Relaxed structures from a DFT study of these cases:
- the reaction NH2* + aniline → NHPh* + NH3 on AlN(0001), with NH2 on three in four of the top Al atoms and NH3 on the rest
- aniline adsorbed on AlN(0001), with NH2 on three in four of the top Al atoms and NH3 on the rest

They can include metastable forms and reference structures, such as a clean host or a free molecule. Learned potentials proposed many of the starting structures, and made any amorphous part.

A slab (Al48C6H43N61), relaxed in r2SCAN+rVV10 with the first 57 atoms held:
158
Lattice="10.7517 0 0 -5.3759 9.3113 0 0 0 32.5" pbc="T T F"
H 1.787 0.009 6
H -0.886 1.552 6
H 1.786 3.095 6
H 7.163 3.113 6
H 4.49 4.656 6
H 1.787 6.216 6
H 7.163 6.199 6
H -0.885 7.759 6
H 1.787 9.303 6
N 7.169 0.002 7.022
N 4.48 1.552 7.023
N 9.854 1.552 7.022
N 1.793 3.106 7.022
N 7.169 3.103 7.022
N -0.896 4.656 7.023
N 4.478 4.656 7.022
N -3.583 6.209 7.023
N 1.793 6.206 7.022
N -0.897 7.76 7.023
N 4.48 7.759 7.023
N -3.583 9.31 7.023
Al 3.621 0.063 7.587
Al 0.896 1.552 7.617
Al 6.199 1.552 7.587
Al 3.62 3.04 7.587
Al -1.755 3.167 7.587
Al 0.823 4.656 7.587
Al 6.272 4.656 7.617
Al -1.755 6.144 7.587
Al 3.62 6.271 7.587
Al 0.896 7.76 7.617
Al 6.199 7.759 7.587
Al 3.621 9.248 7.587
N 3.584 0 9.482
N 8.96 0 9.482
N 0.896 1.552 9.482
N 6.272 1.552 9.482
N -1.792 3.104 9.482
N 3.584 3.104 9.482
N 0.896 4.656 9.482
N 6.272 4.656 9.482
N -1.792 6.208 9.482
N 3.584 6.208 9.482
N -4.48 7.759 9.482
N 0.896 7.759 9.482
Al 1.792 0 10.07
Al 7.168 0 10.07
Al -0.896 1.552 10.07
Al 4.48 1.552 10.07
Al 1.792 3.104 10.07
Al 7.168 3.104 10.07
Al -0.896 4.656 10.07
Al 4.48 4.656 10.07
Al -3.584 6.208 10.07
Al 1.792 6.208 10.07
Al -0.896 7.759 10.07
Al 4.48 7.759 10.07
N 1.788 0.005 11.949
N 1.787 3.1 11.949
N 4.485 4.654 11.948
N 1.791 6.212 11.948
N 7.164 6.203 11.948
N -0.89 7.759 11.948
N -0.893 1.551 11.953
N 4.481 1.553 11.957
N 7.169 3.108 11.953
N -0.896 4.654 11.957
N 4.479 7.76 11.957
N 1.79 9.31 11.953
Al 8.957 0.003 12.569
Al 0.894 1.552 12.584
Al 6.277 1.555 12.567
Al 3.578 3.109 12.559
Al 8.96 3.098 12.57
Al 0.902 4.658 12.559
Al 6.272 4.654 12.583
Al -1.795 6.212 12.556
Al 3.583 6.201 12.561
Al -4.475 7.76 12.559
Al 0.898 7.76 12.581
Al -1.795 9.306 12.557
N 3.572 3.108 14.438
N 0.904 4.662 14.439
N -1.795 6.213 14.432
N 3.585 6.196 14.441
N -4.474 7.76 14.437
N -1.796 9.305 14.435
N 0.893 1.553 14.466
N 6.273 1.563 14.453
N -1.785 3.099 14.459
N 6.271 4.654 14.463
N 0.9 7.76 14.459
N 3.579 9.308 14.455
Al 4.471 1.551 14.97
Al -0.892 4.666 14.974
Al 4.484 7.751 14.98
Al 7.158 0.006 15.086
Al 9.857 1.539 15.095
Al 1.781 3.106 15.073
Al 7.176 3.113 15.09
Al 4.483 4.646 15.074
Al -3.584 6.209 15.072
Al 1.796 6.215 15.074
Al -0.894 7.757 15.068
Al -3.583 9.31 15.074
N 1.821 0.036 16.944
N 7.032 0.034 16.916
N 9.883 1.401 16.941
N 4.375 1.57 16.906
N 1.679 3.139 16.937
N 7.277 3.214 16.935
N 4.494 4.541 16.939
N -0.85 4.732 16.913
N 7.112 6.22 16.935
N 1.87 6.272 16.937
N -0.893 7.712 16.934
N 4.51 7.665 16.919
H 0.937 0.461 17.231
H 3.49 1.104 17.18
H 4.389 2.558 17.215
H -0.008 4.224 17.23
H 7.187 5.248 17.241
H -0.817 5.728 17.198
H 5.354 7.133 17.203
H 3.646 7.188 17.229
H -0.087 8.262 17.238
H 5.161 1.054 17.306
H 1.628 2.208 17.334
H -1.703 4.301 17.28
H 5.323 4.964 17.342
H 1.105 6.795 17.347
H -1.68 8.228 17.315
H 4.56 8.609 17.307
H 7.112 0.894 17.44
H 9.048 1.063 17.4
H 7.947 2.606 17.386
H 2.5 3.542 17.377
H 3.733 5.058 17.367
H 1.796 5.359 17.373
H -2.831 6.663 17.359
H -3.6 8.42 17.355
H -0.436 2.103 17.527
H 6.442 3.232 17.506
H 1.984 8.598 17.51
H 3.42 0.388 19.58
H -1.471 8.101 19.598
C 5.39 0.098 20.025
C 5.751 1.452 20.04
H 4.978 2.212 19.98
N -1.315 9.026 19.972
C 7.085 1.823 20.136
H 7.34 2.877 20.148
H 0.762 7.394 20.109
C 1.028 8.446 20.117
C 8.09 0.863 20.218
C 2.357 8.828 20.212
H 9.129 1.157 20.3
H 3.123 8.063 20.28

A slab (Al48C6H43N61), relaxed in r2SCAN+rVV10 with the first 57 atoms held:
158
Lattice="10.7517 0 0 -5.3759 9.3113 0 0 0 32.5" pbc="T T F"
H 1.787 0.009 6
H -0.886 1.552 6
H 1.786 3.095 6
H 7.163 3.113 6
H 4.49 4.656 6
H 1.787 6.216 6
H 7.163 6.199 6
H -0.885 7.759 6
H 1.787 9.303 6
N 7.169 0.002 7.022
N 4.48 1.552 7.023
N 9.854 1.552 7.022
N 1.793 3.106 7.022
N 7.169 3.103 7.022
N -0.896 4.656 7.023
N 4.478 4.656 7.022
N -3.583 6.209 7.023
N 1.793 6.206 7.022
N -0.897 7.76 7.023
N 4.48 7.759 7.023
N -3.583 9.31 7.023
Al 3.621 0.063 7.587
Al 0.896 1.552 7.617
Al 6.199 1.552 7.587
Al 3.62 3.04 7.587
Al -1.755 3.167 7.587
Al 0.823 4.656 7.587
Al 6.272 4.656 7.617
Al -1.755 6.144 7.587
Al 3.62 6.271 7.587
Al 0.896 7.76 7.617
Al 6.199 7.759 7.587
Al 3.621 9.248 7.587
N 3.584 0 9.482
N 8.96 0 9.482
N 0.896 1.552 9.482
N 6.272 1.552 9.482
N -1.792 3.104 9.482
N 3.584 3.104 9.482
N 0.896 4.656 9.482
N 6.272 4.656 9.482
N -1.792 6.208 9.482
N 3.584 6.208 9.482
N -4.48 7.759 9.482
N 0.896 7.759 9.482
Al 1.792 0 10.07
Al 7.168 0 10.07
Al -0.896 1.552 10.07
Al 4.48 1.552 10.07
Al 1.792 3.104 10.07
Al 7.168 3.104 10.07
Al -0.896 4.656 10.07
Al 4.48 4.656 10.07
Al -3.584 6.208 10.07
Al 1.792 6.208 10.07
Al -0.896 7.759 10.07
Al 4.48 7.759 10.07
N 1.791 0.007 11.946
N 7.162 6.203 11.946
N -0.889 7.758 11.946
N -0.893 1.549 11.952
N 4.481 1.554 11.959
N 1.787 3.103 11.951
N 7.168 3.108 11.951
N -0.895 4.655 11.957
N 4.483 4.652 11.951
N 1.794 6.213 11.951
N 4.478 7.759 11.958
N 1.788 9.31 11.952
Al 8.953 0.004 12.568
Al 0.895 1.554 12.582
Al 6.279 1.555 12.568
Al 3.576 3.107 12.567
Al 8.96 3.097 12.566
Al 0.903 4.661 12.565
Al 6.27 4.654 12.58
Al -1.797 6.212 12.552
Al 3.585 6.199 12.567
Al -4.474 7.763 12.553
Al 0.898 7.759 12.583
Al -1.793 9.305 12.553
N -1.783 3.097 14.449
N 0.901 4.673 14.448
N -1.802 6.213 14.426
N -4.47 7.77 14.428
N -1.79 9.3 14.43
N 0.895 1.554 14.461
N 6.276 1.563 14.453
N 3.566 3.1 14.452
N 6.27 4.654 14.459
N 3.596 6.192 14.452
N 0.897 7.757 14.462
N 3.571 9.309 14.452
Al 4.476 1.546 14.968
Al -0.898 4.665 14.967
Al 4.487 7.757 14.97
Al 1.801 0.007 15.064
Al 7.155 0.002 15.094
Al 9.856 1.539 15.09
Al 1.768 3.111 15.082
Al 7.179 3.114 15.088
Al 4.487 4.633 15.087
Al 1.809 6.221 15.087
Al 7.16 6.212 15.055
Al -0.896 7.75 15.064
N 1.876 0.084 16.935
N 7.002 0.056 16.939
N 9.894 1.406 16.93
N 4.432 1.48 16.901
N 1.584 3.173 16.926
N 7.309 3.22 16.933
N 4.544 4.445 16.931
N -0.934 4.746 16.9
N 7.066 6.236 16.918
N 1.923 6.343 16.922
N -0.873 7.654 16.932
N 4.592 7.749 16.891
H 1.026 0.563 17.237
H 5.228 0.905 17.209
H 3.536 1.034 17.184
H -1.831 4.345 17.207
H 7.08 5.267 17.235
H -0.872 5.746 17.18
H 5.423 7.188 17.173
H -0.041 8.152 17.248
H 4.718 8.712 17.221
H 4.521 2.438 17.258
H -0.153 4.193 17.263
H -2.861 6.647 17.342
H 3.74 7.37 17.307
H 7.211 0.92 17.415
H 7.974 2.622 17.401
H 1.797 4.057 17.369
H 3.671 4.23 17.393
H 2.608 5.818 17.445
H -1.637 8.165 17.361
H -3.582 8.477 17.359
H 9.11 1.067 17.467
H -0.327 2.083 17.461
H 1.913 2.417 17.513
H 6.456 3.301 17.471
H 5.047 5.113 17.503
H 1.121 6.519 17.511
H 1.99 8.586 17.471
H -3.128 8.738 19.62
H -3.034 7.071 19.681
H 0.195 0.633 20.012
H 5.811 5.664 20.046
C 5.864 7.814 20.021
N -3.505 7.894 20.025
C 5.082 8.976 20.035
H 8.488 0.494 20.084
H 3.353 5.527 20.121
C 3.832 6.501 20.092
C 5.216 6.572 20.054
H 1.976 7.598 20.125
C 3.057 7.658 20.095
C 3.698 8.892 20.071

A slab (Al48C6H43N61), relaxed in r2SCAN+rVV10 with the first 57 atoms held:
158
Lattice="10.7517 0 0 -5.3759 9.3113 0 0 0 32.5" pbc="T T F"
H 1.787 0.009 6
H -0.886 1.552 6
H 1.786 3.095 6
H 7.163 3.113 6
H 4.49 4.656 6
H 1.787 6.216 6
H 7.163 6.199 6
H -0.885 7.759 6
H 1.787 9.303 6
N 7.169 0.002 7.022
N 4.48 1.552 7.023
N 9.854 1.552 7.022
N 1.793 3.106 7.022
N 7.169 3.103 7.022
N -0.896 4.656 7.023
N 4.478 4.656 7.022
N -3.583 6.209 7.023
N 1.793 6.206 7.022
N -0.897 7.76 7.023
N 4.48 7.759 7.023
N -3.583 9.31 7.023
Al 3.621 0.063 7.587
Al 0.896 1.552 7.617
Al 6.199 1.552 7.587
Al 3.62 3.04 7.587
Al -1.755 3.167 7.587
Al 0.823 4.656 7.587
Al 6.272 4.656 7.617
Al -1.755 6.144 7.587
Al 3.62 6.271 7.587
Al 0.896 7.76 7.617
Al 6.199 7.759 7.587
Al 3.621 9.248 7.587
N 3.584 0 9.482
N 8.96 0 9.482
N 0.896 1.552 9.482
N 6.272 1.552 9.482
N -1.792 3.104 9.482
N 3.584 3.104 9.482
N 0.896 4.656 9.482
N 6.272 4.656 9.482
N -1.792 6.208 9.482
N 3.584 6.208 9.482
N -4.48 7.759 9.482
N 0.896 7.759 9.482
Al 1.792 0 10.07
Al 7.168 0 10.07
Al -0.896 1.552 10.07
Al 4.48 1.552 10.07
Al 1.792 3.104 10.07
Al 7.168 3.104 10.07
Al -0.896 4.656 10.07
Al 4.48 4.656 10.07
Al -3.584 6.208 10.07
Al 1.792 6.208 10.07
Al -0.896 7.759 10.07
Al 4.48 7.759 10.07
N 1.791 0.007 11.946
N 7.162 6.203 11.946
N -0.89 7.757 11.946
N -0.892 1.549 11.95
N 4.48 1.554 11.958
N 1.788 3.103 11.951
N 7.168 3.109 11.95
N -0.895 4.655 11.957
N 4.483 4.652 11.952
N 1.794 6.212 11.951
N 4.478 7.758 11.958
N 1.787 9.309 11.95
Al 8.953 0.004 12.563
Al 0.896 1.553 12.582
Al 6.278 1.556 12.565
Al 3.577 3.107 12.568
Al 8.959 3.097 12.563
Al 0.902 4.66 12.566
Al 6.271 4.655 12.584
Al -1.798 6.212 12.554
Al 3.585 6.199 12.568
Al -4.473 7.763 12.555
Al 0.897 7.759 12.582
Al -1.792 9.304 12.555
N 6.277 1.565 14.447
N -1.785 3.096 14.445
N -1.804 6.211 14.429
N -4.47 7.77 14.43
N -1.788 9.299 14.431
N 3.57 9.31 14.445
N 0.897 1.554 14.461
N 3.567 3.1 14.455
N 0.9 4.671 14.451
N 6.271 4.655 14.464
N 3.596 6.193 14.454
N 0.897 7.757 14.461
Al 4.478 1.545 14.969
Al -0.901 4.662 14.967
Al 4.485 7.761 14.968
Al 1.803 0.006 15.068
Al 7.155 0.006 15.086
Al 9.854 1.538 15.082
Al 1.77 3.109 15.084
Al 7.182 3.112 15.089
Al 4.487 4.635 15.089
Al 1.807 6.221 15.085
Al 7.159 6.215 15.066
Al -0.896 7.748 15.066
N 7.003 0.02 16.931
N 1.891 0.098 16.934
N 9.924 1.414 16.92
N 4.454 1.47 16.902
N 1.595 3.172 16.932
N 7.285 3.227 16.935
N 4.537 4.458 16.938
N -0.953 4.732 16.9
N 7.048 6.24 16.928
N 1.922 6.334 16.925
N -0.862 7.637 16.931
N 4.585 7.78 16.89
H 1.044 0.571 17.248
H 5.265 0.901 17.192
H 3.563 1.015 17.187
H -1.851 4.317 17.193
H -0.9 5.733 17.181
H 5.419 7.229 17.18
H -0.036 8.144 17.248
H 4.698 8.758 17.191
H 4.537 2.423 17.267
H -0.17 4.186 17.27
H 7.063 5.275 17.254
H 3.735 7.401 17.309
H -0.243 2.107 17.375
H 6.399 3.359 17.411
H 1.802 4.062 17.366
H 3.669 4.221 17.397
H 2.619 5.804 17.427
H -2.906 6.663 17.387
H -1.629 8.126 17.38
H -3.537 8.506 17.393
H 1.952 8.478 17.374
H 7.317 0.805 17.479
H 9.13 1.209 17.506
H 1.955 2.423 17.509
H 7.857 2.581 17.458
H 5.027 5.142 17.501
H 1.108 6.46 17.51
N 8.294 1.15 19.807
H 0.171 0.805 19.929
C 2.86 8.048 20.033
H 1.775 8.074 19.997
C 3.579 9.244 19.974
C 4.978 9.195 20.001
H 7.336 1.158 20.124
H 8.802 1.959 20.129
C 3.527 6.833 20.122
C 4.916 6.786 20.149
H -4.034 7.958 20.091
C 5.633 7.977 20.087
H 5.434 5.836 20.205
H 2.951 5.915 20.168

A slab (Al48C6H43N61), relaxed in r2SCAN+rVV10 with the first 57 atoms held:
158
Lattice="10.7517 0 0 -5.3759 9.3113 0 0 0 32.5" pbc="T T F"
H 1.787 0.009 6
H -0.886 1.552 6
H 1.786 3.095 6
H 7.163 3.113 6
H 4.49 4.656 6
H 1.787 6.216 6
H 7.163 6.199 6
H -0.885 7.759 6
H 1.787 9.303 6
N 7.169 0.002 7.022
N 4.48 1.552 7.023
N 9.854 1.552 7.022
N 1.793 3.106 7.022
N 7.169 3.103 7.022
N -0.896 4.656 7.023
N 4.478 4.656 7.022
N -3.583 6.209 7.023
N 1.793 6.206 7.022
N -0.897 7.76 7.023
N 4.48 7.759 7.023
N -3.583 9.31 7.023
Al 3.621 0.063 7.587
Al 0.896 1.552 7.617
Al 6.199 1.552 7.587
Al 3.62 3.04 7.587
Al -1.755 3.167 7.587
Al 0.823 4.656 7.587
Al 6.272 4.656 7.617
Al -1.755 6.144 7.587
Al 3.62 6.271 7.587
Al 0.896 7.76 7.617
Al 6.199 7.759 7.587
Al 3.621 9.248 7.587
N 3.584 0 9.482
N 8.96 0 9.482
N 0.896 1.552 9.482
N 6.272 1.552 9.482
N -1.792 3.104 9.482
N 3.584 3.104 9.482
N 0.896 4.656 9.482
N 6.272 4.656 9.482
N -1.792 6.208 9.482
N 3.584 6.208 9.482
N -4.48 7.759 9.482
N 0.896 7.759 9.482
Al 1.792 0 10.07
Al 7.168 0 10.07
Al -0.896 1.552 10.07
Al 4.48 1.552 10.07
Al 1.792 3.104 10.07
Al 7.168 3.104 10.07
Al -0.896 4.656 10.07
Al 4.48 4.656 10.07
Al -3.584 6.208 10.07
Al 1.792 6.208 10.07
Al -0.896 7.759 10.07
Al 4.48 7.759 10.07
N 1.791 0.007 11.946
N 1.787 3.103 11.95
N 4.484 4.652 11.95
N 7.162 6.203 11.946
N -0.89 7.757 11.946
N 7.164 0 11.953
N -0.893 1.549 11.952
N 4.481 1.553 11.958
N 7.169 3.108 11.952
N -0.896 4.654 11.958
N 1.794 6.214 11.95
N 4.478 7.76 11.957
Al 8.954 0.004 12.569
Al 0.895 1.553 12.582
Al 6.277 1.557 12.569
Al 3.577 3.107 12.565
Al 8.96 3.096 12.568
Al 0.903 4.661 12.563
Al 6.271 4.654 12.583
Al -1.798 6.212 12.553
Al 3.587 6.199 12.564
Al -4.473 7.763 12.553
Al 0.897 7.761 12.581
Al -1.793 9.305 12.555
N 3.566 3.1 14.447
N 0.903 4.677 14.445
N -1.804 6.212 14.429
N 3.601 6.193 14.446
N -4.47 7.768 14.428
N -1.79 9.299 14.432
N 0.896 1.553 14.46
N 6.273 1.565 14.455
N -1.783 3.094 14.453
N 6.27 4.653 14.463
N 0.894 7.761 14.46
N 3.571 9.308 14.455
Al 4.471 1.547 14.973
Al -0.896 4.663 14.965
Al 4.49 7.757 14.97
Al 1.799 0.005 15.066
Al 7.152 0.006 15.088
Al 9.861 1.539 15.095
Al 1.77 3.113 15.081
Al 7.179 3.113 15.095
Al 4.484 4.631 15.087
Al 1.813 6.226 15.071
Al 7.158 6.212 15.062
Al -0.899 7.748 15.065
N 6.992 0.046 16.936
N 1.87 0.083 16.929
N 9.884 1.379 16.939
N 4.411 1.476 16.906
N 1.586 3.154 16.908
N 7.298 3.218 16.941
N 4.522 4.439 16.929
N -0.947 4.75 16.893
N 7.036 6.232 16.924
N 1.949 6.377 16.912
N -0.871 7.653 16.938
N 4.577 7.734 16.904
H 5.198 0.9 17.225
H 3.508 1.034 17.181
H -1.846 4.356 17.2
H 7.056 5.265 17.243
H -0.889 5.751 17.169
H 5.418 7.177 17.17
H -0.039 8.17 17.23
H 4.679 8.706 17.224
H 1.031 0.563 17.252
H 4.497 2.43 17.271
H -0.178 4.202 17.285
H 3.708 7.324 17.259
H 7.183 0.906 17.429
H 9.047 1.092 17.422
H 7.961 2.638 17.434
H 1.743 3.992 17.447
H 3.663 4.182 17.397
H 2.534 5.699 17.38
H -2.924 6.661 17.391
H -1.636 8.168 17.362
H -3.554 8.493 17.391
H 1.995 8.563 17.439
H -0.365 2.068 17.485
H 1.83 2.369 17.494
H 6.44 3.31 17.471
H 5.029 5.089 17.514
H 1.098 6.475 17.45
H -0.307 6.791 19.426
H 1.292 7.204 19.628
N 0.549 6.591 19.927
H -1.131 4.543 20.029
C 0.901 5.252 20.002
H 3.021 5.626 20.008
C -0.084 4.258 20.071
C 2.247 4.865 20.062
C 0.272 2.924 20.199
H 3.639 3.25 20.225
C 2.591 3.526 20.19
H -0.508 2.171 20.253
C 1.609 2.543 20.259
H 1.88 1.499 20.352

A slab (Al48C6H43N61), relaxed in r2SCAN+rVV10 with the first 57 atoms held:
158
Lattice="10.7517 0 0 -5.3759 9.3113 0 0 0 32.5" pbc="T T F"
H 1.787 0.009 6
H -0.886 1.552 6
H 1.786 3.095 6
H 7.163 3.113 6
H 4.49 4.656 6
H 1.787 6.216 6
H 7.163 6.199 6
H -0.885 7.759 6
H 1.787 9.303 6
N 7.169 0.002 7.022
N 4.48 1.552 7.023
N 9.854 1.552 7.022
N 1.793 3.106 7.022
N 7.169 3.103 7.022
N -0.896 4.656 7.023
N 4.478 4.656 7.022
N -3.583 6.209 7.023
N 1.793 6.206 7.022
N -0.897 7.76 7.023
N 4.48 7.759 7.023
N -3.583 9.31 7.023
Al 3.621 0.063 7.587
Al 0.896 1.552 7.617
Al 6.199 1.552 7.587
Al 3.62 3.04 7.587
Al -1.755 3.167 7.587
Al 0.823 4.656 7.587
Al 6.272 4.656 7.617
Al -1.755 6.144 7.587
Al 3.62 6.271 7.587
Al 0.896 7.76 7.617
Al 6.199 7.759 7.587
Al 3.621 9.248 7.587
N 3.584 0 9.482
N 8.96 0 9.482
N 0.896 1.552 9.482
N 6.272 1.552 9.482
N -1.792 3.104 9.482
N 3.584 3.104 9.482
N 0.896 4.656 9.482
N 6.272 4.656 9.482
N -1.792 6.208 9.482
N 3.584 6.208 9.482
N -4.48 7.759 9.482
N 0.896 7.759 9.482
Al 1.792 0 10.07
Al 7.168 0 10.07
Al -0.896 1.552 10.07
Al 4.48 1.552 10.07
Al 1.792 3.104 10.07
Al 7.168 3.104 10.07
Al -0.896 4.656 10.07
Al 4.48 4.656 10.07
Al -3.584 6.208 10.07
Al 1.792 6.208 10.07
Al -0.896 7.759 10.07
Al 4.48 7.759 10.07
N 1.79 0.006 11.945
N 1.787 3.102 11.95
N 4.484 4.652 11.95
N 1.794 6.213 11.95
N 7.163 6.202 11.946
N -0.889 7.757 11.946
N -0.893 1.548 11.952
N 4.481 1.553 11.957
N 7.169 3.108 11.953
N -0.895 4.654 11.958
N 4.478 7.759 11.958
N 1.788 9.31 11.952
Al 8.954 0.003 12.568
Al 0.895 1.552 12.581
Al 6.278 1.556 12.567
Al 3.577 3.107 12.563
Al 8.96 3.096 12.568
Al 0.904 4.661 12.563
Al 6.271 4.654 12.585
Al -1.798 6.212 12.554
Al 3.585 6.198 12.565
Al -4.474 7.761 12.554
Al 0.898 7.759 12.582
Al -1.794 9.305 12.552
N 3.566 3.101 14.445
N 0.905 4.675 14.446
N -1.803 6.213 14.429
N 3.597 6.191 14.449
N -4.471 7.764 14.431
N -1.793 9.301 14.427
N 0.896 1.551 14.459
N 6.273 1.564 14.452
N -1.782 3.094 14.454
N 6.271 4.653 14.465
N 0.897 7.759 14.461
N 3.572 9.306 14.454
Al 4.471 1.546 14.967
Al -0.895 4.665 14.967
Al 4.488 7.754 14.969
Al 1.799 0.003 15.064
Al 7.152 0.004 15.088
Al 9.861 1.537 15.091
Al 1.77 3.112 15.077
Al 7.18 3.111 15.093
Al 4.484 4.63 15.085
Al 1.81 6.223 15.084
Al 7.162 6.211 15.069
Al -0.898 7.752 15.062
N 1.852 0.077 16.931
N 6.996 0.07 16.933
N 9.885 1.372 16.937
N 4.406 1.496 16.901
N 1.587 3.117 16.911
N 7.286 3.208 16.936
N 4.548 4.452 16.932
N -0.909 4.751 16.891
N 7.06 6.223 16.934
N 1.917 6.386 16.93
N -0.86 7.67 16.924
N 4.554 7.724 16.903
H 0.977 0.511 17.229
H 5.202 0.937 17.226
H 3.512 1.044 17.179
H 4.477 2.463 17.24
H -1.789 4.363 17.242
H 7.104 5.248 17.234
H -0.843 5.747 17.179
H 5.392 7.178 17.185
H 3.677 7.3 17.234
H -0.048 8.207 17.23
H 4.637 8.694 17.231
H -0.122 4.204 17.258
H 7.172 0.955 17.388
H 9.026 1.109 17.399
H 1.817 2.268 17.411
H 3.687 4.328 17.444
H 5.124 5.107 17.446
H -2.892 6.646 17.393
H 1.047 6.585 17.412
H -1.64 8.128 17.383
H -3.545 8.478 17.377
H -0.39 2.087 17.472
H 7.975 2.686 17.455
H 6.436 3.313 17.474
H 1.858 3.895 17.492
H 2.396 5.68 17.469
H 1.991 8.615 17.48
N 2.232 4.592 19.81
H 0.724 2.411 19.96
C 0.165 3.339 20.016
C 0.847 4.56 19.981
C 0.111 5.748 20.032
H 0.629 6.7 19.983
H 9.021 2.358 20.128
C -1.22 3.315 20.103
H 2.718 3.768 20.131
H 2.678 5.437 20.133
C -1.273 5.711 20.115
H -1.826 6.643 20.138
C -1.951 4.498 20.152
H 7.72 4.475 20.202

A slab (Al48C6H43N61), relaxed in r2SCAN+rVV10 with the first 57 atoms held:
158
Lattice="10.7517 0 0 -5.3759 9.3113 0 0 0 32.5" pbc="T T F"
H 1.787 0.009 6
H -0.886 1.552 6
H 1.786 3.095 6
H 7.163 3.113 6
H 4.49 4.656 6
H 1.787 6.216 6
H 7.163 6.199 6
H -0.885 7.759 6
H 1.787 9.303 6
N 7.169 0.002 7.022
N 4.48 1.552 7.023
N 9.854 1.552 7.022
N 1.793 3.106 7.022
N 7.169 3.103 7.022
N -0.896 4.656 7.023
N 4.478 4.656 7.022
N -3.583 6.209 7.023
N 1.793 6.206 7.022
N -0.897 7.76 7.023
N 4.48 7.759 7.023
N -3.583 9.31 7.023
Al 3.621 0.063 7.587
Al 0.896 1.552 7.617
Al 6.199 1.552 7.587
Al 3.62 3.04 7.587
Al -1.755 3.167 7.587
Al 0.823 4.656 7.587
Al 6.272 4.656 7.617
Al -1.755 6.144 7.587
Al 3.62 6.271 7.587
Al 0.896 7.76 7.617
Al 6.199 7.759 7.587
Al 3.621 9.248 7.587
N 3.584 0 9.482
N 8.96 0 9.482
N 0.896 1.552 9.482
N 6.272 1.552 9.482
N -1.792 3.104 9.482
N 3.584 3.104 9.482
N 0.896 4.656 9.482
N 6.272 4.656 9.482
N -1.792 6.208 9.482
N 3.584 6.208 9.482
N -4.48 7.759 9.482
N 0.896 7.759 9.482
Al 1.792 0 10.07
Al 7.168 0 10.07
Al -0.896 1.552 10.07
Al 4.48 1.552 10.07
Al 1.792 3.104 10.07
Al 7.168 3.104 10.07
Al -0.896 4.656 10.07
Al 4.48 4.656 10.07
Al -3.584 6.208 10.07
Al 1.792 6.208 10.07
Al -0.896 7.759 10.07
Al 4.48 7.759 10.07
N 1.791 0.007 11.945
N 7.163 6.203 11.946
N -0.889 7.757 11.946
N -0.892 1.549 11.951
N 4.48 1.554 11.958
N 1.787 3.104 11.951
N 7.168 3.109 11.951
N -0.894 4.656 11.958
N 4.483 4.652 11.952
N 1.794 6.213 11.952
N 4.478 7.758 11.958
N 1.786 9.31 11.951
Al 8.952 0.003 12.564
Al 0.897 1.554 12.58
Al 6.277 1.556 12.567
Al 3.576 3.107 12.567
Al 8.959 3.098 12.563
Al 0.903 4.661 12.568
Al 6.271 4.655 12.583
Al -1.798 6.212 12.555
Al 3.586 6.199 12.567
Al -4.473 7.763 12.553
Al 0.897 7.76 12.582
Al -1.792 9.304 12.554
N -1.785 3.098 14.444
N -1.805 6.211 14.431
N -4.47 7.768 14.428
N -1.789 9.298 14.429
N 3.569 9.308 14.445
N 0.899 1.554 14.457
N 6.274 1.565 14.451
N 3.566 3.099 14.452
N 0.903 4.674 14.455
N 6.27 4.655 14.463
N 3.598 6.194 14.454
N 0.897 7.759 14.462
Al 4.474 1.544 14.971
Al -0.9 4.662 14.97
Al 4.489 7.762 14.967
Al 1.8 0.005 15.064
Al 7.154 0.006 15.088
Al 9.857 1.539 15.077
Al 1.77 3.108 15.087
Al 7.181 3.113 15.089
Al 4.487 4.632 15.085
Al 1.81 6.226 15.084
Al 7.158 6.214 15.065
Al -0.896 7.748 15.065
N 1.888 0.077 16.927
N 6.997 0.054 16.934
N 9.903 1.398 16.906
N 4.425 1.468 16.905
N 1.595 3.179 16.927
N 7.297 3.218 16.935
N 4.531 4.442 16.93
N -0.948 4.736 16.903
N 7.042 6.236 16.931
N 1.95 6.369 16.931
N -0.858 7.637 16.93
N 4.58 7.77 16.9
H 5.225 0.893 17.206
H 3.526 1.018 17.183
H -1.85 4.343 17.206
H 7.057 5.265 17.241
H -0.877 5.736 17.184
H 5.412 7.209 17.18
H -0.032 8.146 17.244
H 4.693 8.75 17.197
H 1.063 0.575 17.259
H 4.512 2.42 17.27
H -0.18 4.17 17.274
H 3.708 7.383 17.27
H 7.236 0.905 17.421
H -0.295 2.067 17.426
H 7.952 2.637 17.437
H 1.759 4.074 17.366
H 3.663 4.187 17.383
H 2.599 5.752 17.398
H -2.901 6.646 17.385
H -1.627 8.127 17.375
H -3.56 8.479 17.37
H 1.978 8.566 17.444
H 9.105 1.127 17.458
H 6.435 3.311 17.457
H 5.029 5.106 17.508
H 1.123 6.478 17.503
H 1.896 2.449 17.561
N 1.911 1.758 20
H 3.462 8.59 20.043
H -4.835 8.793 20.002
C 9.293 0.264 20.075
C -0.077 0.373 20.059
H 7.408 1.306 20.134
C 8.487 1.398 20.125
C 0.534 1.632 20.092
C -0.279 2.772 20.143
H 2.443 0.92 20.165
C 9.092 2.651 20.161
H 8.482 3.547 20.192
H 0.183 3.754 20.152
H 2.311 2.575 20.432
